Relaxed surfaces of HfZrTe2O8 (P21)

Miller indices refer to the conventional cell with roughly a = 8.7 Å, b = 5.0 Å, c = 7.5 Å, beta = 109.0°. A slab's termination, or an adsorbate's site, needn't be the most stable one. Unless it was free, the lattice is the bulk crystal's, which may come from another functional.

A (100) slab (4 Hf, 32 O, 8 Te and 4 Zr atoms), relaxed in r2SCAN+rVV10:
48
Lattice="4.9557 0 0 0 7.5402 0 0 0 29.0375" pbc="T T F"
Te 3.688 3.552 7.541
Te 3.741 7.296 7.535
O 4.898 1.199 7.811
O 2.356 2.255 7.797
O 2.524 4.989 7.832
O 0.113 6.002 7.836
O 4.648 3.435 9.196
O 2.755 7.225 9.181
Zr 1.268 1.899 9.537
Hf 1.217 5.682 9.559
O 0.501 0.115 10.174
O 1.977 3.896 10.177
O 2.989 1.737 10.666
O 4.446 5.496 10.665
Hf 3.694 3.709 11.274
Zr 3.746 7.492 11.294
O 0.308 2.207 11.631
O 2.144 5.996 11.62
O 2.583 3.406 12.992
O 4.849 7.162 13.027
O 2.465 0.691 13.083
O 0.009 4.442 13.062
Te 1.249 2.119 13.316
Te 1.226 5.867 13.316
Te 3.704 0.71 15.722
Te 3.727 4.459 15.721
O 2.487 2.135 15.975
O 0.105 3.171 16.045
O 4.943 5.886 15.955
O 2.371 6.956 16.01
O 4.621 0.581 17.417
O 2.786 4.37 17.407
Zr 1.269 6.626 17.744
Hf 1.216 2.868 17.764
O 1.968 1.081 18.372
O 0.511 4.84 18.371
O 4.455 2.681 18.86
O 2.979 6.462 18.864
Hf 3.695 0.895 19.478
Zr 3.746 4.678 19.5
O 2.17 3.142 19.842
O 0.277 6.893 19.857
O 2.591 0.575 21.202
O 0.046 1.588 21.206
O 4.834 4.322 21.24
O 2.42 5.378 21.227
Te 1.21 3.025 21.497
Te 1.263 6.821 21.502

A (100) slab (6 Hf, 48 O, 12 Te and 6 Zr atoms), relaxed in r2SCAN+rVV10 with the first 24 atoms held:
72
Lattice="4.9557 0 0 0 7.5402 0 0 0 37.2752" pbc="T T F"
Te 3.7 0.706 15.738
Te 3.729 4.454 15.738
O 2.484 2.13 15.986
O 4.945 5.88 15.965
O 2.374 6.949 16.032
O 0.1 3.163 16.068
O 4.621 0.571 17.432
O 2.783 4.363 17.421
Hf 1.219 2.863 17.785
Zr 1.265 6.619 17.762
O 1.984 1.079 18.381
O 0.492 4.838 18.378
O 4.462 2.664 18.894
O 2.97 6.445 18.897
Hf 3.696 0.88 19.49
Zr 3.743 4.664 19.513
O 2.143 3.171 19.843
O 0.305 6.921 19.854
O 2.578 0.58 21.207
O 4.852 4.334 21.243
O 0.006 1.613 21.289
O 2.467 5.404 21.31
Te 1.223 3.037 21.537
Te 1.251 6.83 21.537
Te 3.688 3.552 7.541
Te 3.741 7.296 7.535
O 4.898 1.199 7.811
O 2.356 2.255 7.797
O 2.524 4.989 7.832
O 0.113 6.002 7.836
O 4.648 3.435 9.196
O 2.755 7.225 9.181
Zr 1.268 1.899 9.537
Hf 1.217 5.682 9.559
O 0.501 0.115 10.174
O 1.977 3.896 10.177
O 2.989 1.737 10.666
O 4.446 5.496 10.665
Hf 3.694 3.709 11.274
Zr 3.746 7.492 11.294
O 0.308 2.207 11.631
O 2.144 5.996 11.62
O 2.583 3.406 12.992
O 4.849 7.162 13.027
O 2.465 0.691 13.083
O 0.009 4.442 13.062
Te 1.249 2.119 13.316
Te 1.226 5.867 13.316
Te 3.727 1.624 23.959
Te 3.704 5.416 23.959
O 4.943 3.052 24.192
O 2.371 4.122 24.248
O 2.487 6.841 24.213
O 0.105 0.337 24.283
O 2.786 1.536 25.644
O 4.621 5.287 25.655
Hf 1.216 0.034 26.002
Zr 1.269 3.791 25.982
O 0.511 2.005 26.609
O 1.968 5.787 26.61
O 2.979 3.628 27.102
O 4.455 7.387 27.098
Zr 3.746 1.844 27.738
Hf 3.695 5.601 27.716
O 2.17 0.308 28.08
O 0.277 4.059 28.095
O 2.591 5.281 29.439
O 0.046 6.294 29.443
O 4.834 1.488 29.478
O 2.42 2.544 29.464
Te 1.21 0.191 29.734
Te 1.263 3.987 29.74
